Relaxed structures: P-3m1 Sm2O2S(0001) on F-43m AlP(111)A

4 cells of Sm2O2S(0001) on 4 of AlP(111)A, with [2-1-10] along [10-1]; the film is strained by −0.7% and −0.7% in the plane and +0.6% along its normal. The learned potential PET-MAD placed the film on the substrate, for up to three pairs of terminations. DFT then relaxed up to 6 Å on each side of the interface, with the rest of the substrate held and the rest of the film rigid, and the same atoms of each slab alone.

The interface (28 Al, 24 O, 28 P, 12 S and 24 Sm atoms), relaxed in r2SCAN+rVV10:
116
Lattice="7.7267 0 0 3.8633 6.6915 0 0 0 53.76" pbc="T T F"
Al 1.931 1.122 6.758
P 9.656 5.578 7.487
P 3.769 2.178 7.657
P 7.817 2.179 7.653
P 5.795 5.691 7.654
Al 5.792 3.353 8.176
Al 9.657 3.514 8.532
Al 7.87 6.611 8.533
Al 11.445 6.611 8.531
P 5.795 3.346 10.645
P 9.659 3.352 10.871
P 7.732 6.688 10.871
P 11.585 6.688 10.871
Al 1.932 1.115 11.595
Al 5.795 1.115 11.595
Al 3.863 4.461 11.595
Al 7.727 4.461 11.595
P 1.932 1.115 13.961
P 5.795 1.115 13.961
P 3.863 4.461 13.961
P 7.727 4.461 13.961
Al 3.863 2.231 14.749
Al 7.727 2.231 14.749
Al 5.795 5.576 14.749
Al 9.658 5.576 14.749
P 3.863 2.231 17.115
P 7.727 2.231 17.115
P 5.795 5.576 17.115
P 9.658 5.576 17.115
Al 0 0 17.904
Al 3.863 0 17.904
Al 1.932 3.346 17.904
Al 5.795 3.346 17.904
P 0 0 20.27
P 3.863 0 20.27
P 1.932 3.346 20.27
P 5.795 3.346 20.27
Al 1.932 1.115 21.058
Al 5.795 1.115 21.058
Al 3.863 4.461 21.058
Al 7.727 4.461 21.058
P 1.92 1.108 23.423
P 5.808 1.107 23.423
P 3.864 4.474 23.423
P 7.727 4.46 23.441
Al 3.864 2.229 24.12
Al 7.727 2.227 24.248
Al 5.793 5.577 24.248
Al 9.662 5.577 24.248
P 3.865 2.228 26.499
P 7.728 2.052 26.597
P 5.644 5.662 26.598
P 9.813 5.662 26.598
Al 5.889 3.397 27.049
Al 9.567 3.397 27.049
Al 7.728 6.582 27.049
O 3.865 0.02 28.895
O 1.952 3.333 28.895
O 5.778 3.332 28.895
O 3.865 6.689 29.274
Sm 7.728 2.17 29.533
Sm 5.747 5.603 29.533
Sm 9.71 5.603 29.533
Sm 3.865 2.228 29.558
S 1.969 1.133 31.442
S 5.762 1.133 31.441
S 3.866 4.418 31.442
S 7.729 4.458 31.413
Sm 1.934 3.343 33.33
Sm 5.798 3.343 33.33
Sm 3.866 6.689 33.328
Sm 7.729 6.688 33.33
O 3.866 2.228 33.935
O 7.729 2.228 33.935
O 5.797 5.573 33.935
O 9.661 5.573 33.935
O 1.934 3.343 35.682
O 5.797 3.343 35.682
O 3.866 6.688 35.682
O 7.729 6.688 35.682
Sm 3.866 2.227 36.291
Sm 7.729 2.227 36.291
Sm 5.797 5.573 36.291
Sm 9.661 5.573 36.291
S 1.934 1.112 38.188
S 5.797 1.112 38.188
S 3.866 4.458 38.188
S 7.729 4.458 38.188
Sm 1.934 3.343 40.086
Sm 5.797 3.343 40.086
Sm 3.866 6.688 40.086
Sm 7.729 6.688 40.086
O 3.866 2.228 40.695
O 7.729 2.228 40.695
O 5.797 5.573 40.695
O 9.661 5.573 40.695
O 1.934 3.343 42.441
O 5.797 3.343 42.441
O 3.866 6.688 42.441
O 7.729 6.688 42.441
Sm 3.862 2.229 42.982
Sm 7.725 2.229 42.982
Sm 5.794 5.575 42.982
Sm 9.657 5.575 42.982
S 1.932 1.112 44.837
S 5.795 1.112 44.837
S 3.863 4.457 44.837
S 7.727 4.457 44.837
Sm 1.933 3.344 46.694
Sm 5.796 3.344 46.694
Sm 3.864 6.689 46.694
Sm 7.728 6.689 46.694
O 3.865 2.228 47.259
O 7.729 2.228 47.259
O 5.797 5.574 47.259
O 9.66 5.574 47.259

The strained slab of P-3m1 Sm2O2S(0001) alone (24 O, 12 S and 24 Sm atoms), relaxed in r2SCAN+rVV10:
60
Lattice="7.7267 0 0 3.8633 6.6915 0 0 0 32" pbc="T T F"
O 1.939 3.338 6.746
O 5.803 3.338 6.746
O 3.871 6.684 6.746
O 7.734 6.684 6.746
Sm 3.871 2.223 7.349
Sm 7.734 2.223 7.349
Sm 5.803 5.568 7.349
Sm 9.666 5.568 7.349
S 1.939 1.107 9.248
S 5.802 1.107 9.248
S 3.871 4.453 9.248
S 7.734 4.453 9.248
Sm 1.939 3.338 11.144
Sm 5.803 3.338 11.144
Sm 3.871 6.684 11.144
Sm 7.734 6.684 11.144
O 3.871 2.223 11.747
O 7.734 2.223 11.747
O 5.803 5.568 11.747
O 9.666 5.568 11.747
O 1.939 3.338 13.494
O 5.803 3.338 13.494
O 3.871 6.684 13.494
O 7.734 6.684 13.494
Sm 3.871 2.223 14.103
Sm 7.734 2.223 14.103
Sm 5.802 5.568 14.103
Sm 9.666 5.568 14.103
S 1.939 1.107 16
S 5.803 1.107 16
S 3.871 4.453 16
S 7.734 4.453 16
Sm 1.939 3.338 17.898
Sm 5.803 3.338 17.898
Sm 3.871 6.684 17.898
Sm 7.734 6.684 17.898
O 3.871 2.223 18.507
O 7.734 2.223 18.507
O 5.803 5.568 18.507
O 9.666 5.568 18.507
O 1.939 3.338 20.254
O 5.803 3.338 20.254
O 3.871 6.684 20.254
O 7.734 6.684 20.254
Sm 3.867 2.224 20.794
Sm 7.731 2.224 20.794
Sm 5.799 5.57 20.794
Sm 9.662 5.57 20.794
S 1.937 1.107 22.649
S 5.8 1.107 22.649
S 3.869 4.452 22.649
S 7.732 4.452 22.649
Sm 1.938 3.339 24.506
Sm 5.801 3.339 24.506
Sm 3.869 6.685 24.506
Sm 7.733 6.685 24.506
O 3.87 2.223 25.071
O 7.734 2.223 25.071
O 5.802 5.569 25.071
O 9.665 5.569 25.071

The interface (28 Al, 24 O, 28 P, 12 S and 24 Sm atoms), relaxed in r2SCAN+rVV10:
116
Lattice="7.7267 0 0 3.8633 6.6915 0 0 0 53.76" pbc="T T F"
P 3.901 2.259 6.727
P 7.685 2.257 6.726
P 5.793 5.533 6.725
Al 0.399 0.234 7.719
Al 3.464 0.234 7.719
Al 1.93 2.893 7.719
Al 5.794 3.351 7.686
P 9.658 3.374 10.037
P 7.748 6.683 10.039
P 11.57 6.683 10.037
P 5.795 3.35 10.064
Al 1.931 1.119 10.832
Al 5.796 1.139 10.825
Al 3.88 4.456 10.826
Al 7.71 4.455 10.826
P 1.932 1.115 13.198
P 5.795 1.115 13.198
P 3.863 4.461 13.198
P 7.727 4.461 13.198
Al 3.863 2.231 13.987
Al 7.727 2.231 13.987
Al 5.795 5.576 13.987
Al 9.658 5.576 13.987
P 3.863 2.231 16.353
P 7.727 2.231 16.353
P 5.795 5.576 16.353
P 9.658 5.576 16.353
Al 0 0 17.142
Al 3.863 0 17.142
Al 1.932 3.346 17.142
Al 5.795 3.346 17.142
P 0 0 19.507
P 3.863 0 19.507
P 1.932 3.346 19.507
P 5.795 3.346 19.507
Al 1.932 1.115 20.296
Al 5.795 1.115 20.296
Al 3.863 4.461 20.296
Al 7.727 4.461 20.296
P 7.744 4.452 22.607
P 1.942 1.139 22.682
P 5.775 1.127 22.695
P 3.846 4.441 22.684
Al 5.821 5.561 23.346
Al 7.719 2.257 23.445
Al 9.63 5.572 23.451
Al 3.86 2.232 23.582
P 5.817 5.559 25.652
P 7.694 2.311 25.802
P 9.568 5.57 25.813
P 3.86 2.233 26.062
Al 7.723 0.005 26.263
Al 9.606 3.376 26.734
Al 5.82 3.461 26.729
Al 7.628 6.614 26.734
O 9.529 3.424 28.497
O 6.011 3.612 28.481
O 7.587 6.407 28.496
P 4.228 6.502 28.455
O 5.698 1.168 29.425
Sm 3.873 2.152 29.521
Sm 7.603 2.217 29.633
Sm 9.623 5.683 29.624
Sm 6.04 5.412 29.883
S 9.624 3.347 31.537
S 3.853 0.043 31.649
S 5.728 3.302 31.653
S 3.884 6.658 31.662
Sm 1.901 1.111 33.521
Sm 5.785 1.101 33.529
Sm 3.834 4.458 33.521
Sm 7.704 4.452 33.537
O 3.838 2.224 34.13
O 7.701 2.224 34.13
O 5.77 5.569 34.13
O 9.633 5.569 34.13
O 1.906 1.109 35.877
O 5.77 1.109 35.877
O 3.838 4.454 35.877
O 7.701 4.454 35.877
Sm 3.838 2.224 36.486
Sm 7.701 2.224 36.486
Sm 5.77 5.57 36.486
Sm 9.633 5.57 36.486
S 5.77 3.339 38.384
S 9.633 3.339 38.384
S 7.701 6.685 38.384
S 11.565 6.685 38.384
Sm 1.906 1.109 40.281
Sm 5.77 1.109 40.281
Sm 3.838 4.454 40.281
Sm 7.701 4.454 40.281
O 3.838 2.224 40.89
O 7.701 2.224 40.89
O 5.77 5.569 40.89
O 9.633 5.569 40.89
O 1.906 1.109 42.637
O 5.77 1.109 42.637
O 3.838 4.454 42.637
O 7.701 4.454 42.637
Sm 3.834 2.222 43.177
Sm 7.698 2.222 43.177
Sm 5.766 5.568 43.177
Sm 9.629 5.568 43.177
S 5.768 3.34 45.032
S 9.631 3.34 45.032
S 7.699 6.686 45.032
S 11.562 6.686 45.032
Sm 1.905 1.107 46.889
Sm 5.768 1.107 46.889
Sm 3.837 4.453 46.889
Sm 7.7 4.453 46.889
O 3.838 2.223 47.455
O 7.701 2.223 47.455
O 5.769 5.569 47.455
O 9.632 5.569 47.455
